Relaxed structures: Pnma CaZrO3(100) on Pnma CaTiO3(001)

1 cell of CaZrO3(100) on 1 of CaTiO3(001), with [001] along [100]; the film is strained by −2.3% and −4.7% in the plane and +2.3% along its normal. The learned potential PET-MAD placed the film on the substrate, for up to three pairs of terminations. DFT then relaxed up to 6 Å on each side of the interface, with the rest of the substrate held and the rest of the film rigid, and the same atoms of each slab alone.

The interface (28 Ca, 84 O, 14 Ti and 14 Zr atoms), relaxed in r2SCAN+rVV10:
140
Lattice="5.4441 0 0 0 7.62 0 0 0 51.84" pbc="T T F"
O 1.772 0.066 6.783
O 1.772 3.748 6.784
O 5.259 5.718 7.258
Ca 2.885 5.718 7.483
Ca 2.925 1.909 7.694
O 5.277 1.907 7.721
Ti 0.283 3.86 7.711
Ti 0.284 7.574 7.709
O 3.809 4.017 8.791
O 3.809 7.417 8.791
O 1.05 4.062 9.339
O 1.051 7.368 9.336
O 2.573 1.905 9.969
Ti 2.793 0.005 10.344
Ti 2.794 3.811 10.346
Ca 0.244 1.906 10.419
Ca 5.234 5.717 10.362
O 2.837 5.715 10.76
O 4.298 0.312 11.493
O 4.297 3.498 11.494
O 1.579 0.304 11.93
O 1.579 3.506 11.93
O 0.099 5.715 12.644
Ca 2.947 1.905 13.008
Ti 0 0 13.052
Ti 0 3.81 13.052
Ca 2.497 5.715 13.096
O 5.345 1.905 13.46
O 3.865 4.114 14.174
O 3.865 7.316 14.174
O 1.143 4.114 14.611
O 1.143 7.316 14.611
O 2.623 1.905 15.325
Ti 2.722 0 15.734
Ti 2.722 3.81 15.734
Ca 5.219 5.715 15.69
Ca 0.225 1.905 15.777
O 2.821 5.715 16.142
O 4.302 0.304 16.856
O 4.302 3.506 16.856
O 1.579 0.304 17.293
O 1.579 3.506 17.293
O 0.099 5.715 18.007
Ti 0 0 18.415
Ca 2.947 1.905 18.371
Ti 0 3.81 18.415
Ca 2.497 5.715 18.459
O 5.345 1.905 18.823
O 3.812 4.011 19.486
O 3.811 7.419 19.486
O 1.126 4.133 19.968
O 1.125 7.297 19.969
O 2.491 1.905 20.892
Ca 0.153 1.904 21.125
Ti 2.741 3.858 21.069
Ti 2.741 7.571 21.069
Ca 5.374 5.714 21.24
O 3.008 5.715 21.377
O 4.273 0.328 22.209
O 4.274 3.483 22.209
O 1.535 3.938 22.653
O 1.535 7.493 22.653
Ca 2.759 1.904 23.462
O 5.031 5.715 23.605
Ti 5.41 3.808 23.818
Ca 2.659 5.715 23.84
Ti 5.409 7.619 23.818
O 0.42 1.905 23.904
O 3.83 0.409 24.888
O 3.83 3.4 24.888
O 0.998 4.169 25.422
O 0.998 7.261 25.422
Ca 5.331 1.904 26.222
O 3.309 5.715 26.263
Zr 2.695 3.819 26.604
Zr 2.695 7.61 26.605
O 2.05 1.905 26.855
Ca 0.033 5.715 26.902
O 4.35 0.453 27.778
O 4.35 3.356 27.777
O 1.637 4.268 28.362
O 1.636 7.161 28.361
Ca 2.78 1.904 29.169
O 4.745 5.715 29.22
Zr 5.412 3.813 29.53
Zr 5.412 7.616 29.531
O 0.629 1.905 29.817
Ca 2.605 5.715 29.905
O 3.748 0.451 30.711
O 3.748 3.358 30.711
O 1.024 4.258 31.3
O 1.025 7.171 31.3
Ca 5.329 1.905 32.116
O 3.344 5.714 32.19
Zr 2.691 0 32.479
Zr 2.69 3.809 32.477
O 2.038 1.904 32.77
Ca 0.053 5.715 32.843
O 4.357 0.448 33.658
O 4.357 3.361 33.659
O 1.635 7.171 34.25
O 1.635 4.257 34.251
Ca 2.775 1.905 35.066
O 4.76 5.715 35.141
Zr 5.413 0 35.43
Zr 5.412 3.809 35.428
O 0.622 1.904 35.719
Ca 2.606 5.715 35.792
O 3.747 0.449 36.609
O 3.747 3.359 36.609
O 1.024 4.258 37.2
O 1.025 7.171 37.2
Ca 5.329 1.905 38.016
O 3.344 5.714 38.09
Zr 2.691 0 38.38
Zr 2.69 3.809 38.378
O 2.038 1.904 38.67
Ca 0.053 5.715 38.743
O 4.357 0.448 39.558
O 4.357 3.361 39.559
O 1.615 4.269 40.119
O 1.614 7.159 40.118
Ca 2.78 1.906 40.958
O 4.746 5.714 41.047
Zr 5.441 3.822 41.343
Zr 5.441 7.608 41.345
O 0.6 1.904 41.65
Ca 2.574 5.715 41.626
O 3.692 0.332 42.484
O 3.695 3.475 42.486
O 1.122 4.254 43.016
O 1.121 7.174 43.014
Ca 0.041 1.91 44.016
Zr 2.845 0.046 44.312
Zr 2.845 3.765 44.313
Ca 0.174 5.718 44.607
O 2.147 1.906 44.772
O 2.486 5.716 44.908
O 4.617 0.088 45.078
O 4.617 3.73 45.08

The strained slab of Pnma CaZrO3(100) alone (14 Ca, 42 O and 14 Zr atoms), relaxed in r2SCAN+rVV10:
70
Lattice="5.4441 0 0 0 7.62 0 0 0 33.6" pbc="T T F"
O 0.77 3.902 7.144
O 0.77 7.529 7.143
O 2.878 1.905 7.344
O 3.244 5.715 7.452
Ca 5.212 1.905 7.613
Zr 2.539 3.863 7.909
Zr 2.539 7.567 7.909
Ca 5.351 5.716 8.221
O 4.264 0.437 9.207
O 4.264 3.371 9.208
O 1.684 4.149 9.736
O 1.684 7.28 9.735
Ca 2.816 1.904 10.58
O 4.785 5.714 10.593
Zr 5.387 0.012 10.886
Zr 5.388 3.797 10.885
O 0.644 1.904 11.17
Ca 2.603 5.715 11.274
O 3.764 0.462 12.1
O 3.764 3.346 12.101
O 1.025 4.258 12.671
O 1.026 7.17 12.671
Ca 5.329 1.905 13.487
O 3.344 5.714 13.561
Zr 2.691 3.809 13.848
Zr 2.692 0 13.85
O 2.038 1.904 14.14
Ca 0.054 5.715 14.214
O 4.358 0.447 15.029
O 4.357 3.36 15.03
O 1.635 4.257 15.622
O 1.636 7.171 15.621
Ca 2.775 1.904 16.437
O 4.761 5.714 16.512
Zr 5.414 -0.001 16.801
Zr 5.413 3.809 16.799
O 0.623 1.904 17.09
Ca 2.606 5.715 17.163
O 3.748 0.449 17.98
O 3.748 3.359 17.98
O 1.025 4.258 18.571
O 1.026 7.17 18.571
Ca 5.329 1.905 19.387
O 3.344 5.714 19.461
Zr 2.691 3.809 19.749
Zr 2.692 0 19.75
O 2.038 1.904 20.041
Ca 0.054 5.715 20.114
O 4.358 0.447 20.929
O 4.357 3.36 20.93
O 1.615 4.269 21.49
O 1.615 7.159 21.489
Ca 2.781 1.905 22.329
O 4.746 5.714 22.418
Zr 5.441 3.821 22.714
Zr 5.442 7.607 22.716
O 0.6 1.904 23.021
Ca 2.574 5.715 22.997
O 3.693 0.332 23.855
O 3.695 3.475 23.858
O 1.122 4.253 24.387
O 1.122 7.174 24.385
Ca 0.041 1.91 25.387
Zr 2.845 0.046 25.683
Zr 2.845 3.765 25.684
Ca 0.175 5.718 25.978
O 2.148 1.906 26.143
O 2.487 5.716 26.279
O 4.618 0.088 26.449
O 4.618 3.729 26.451
